Relaxed crystal structures

ZnV2S4 (Fd-3m), relaxed in r2SCAN:
{"group": "Fd-3m", "origin": 2, "cell": {"a": 10.053}, "sites": [["Zn", "8a", 0.125, 0.125, 0.125], ["V", "16d", 0.5, 0.5, 0.5], ["S", "32e", 0.2577, 0.2577, 0.2577]]}
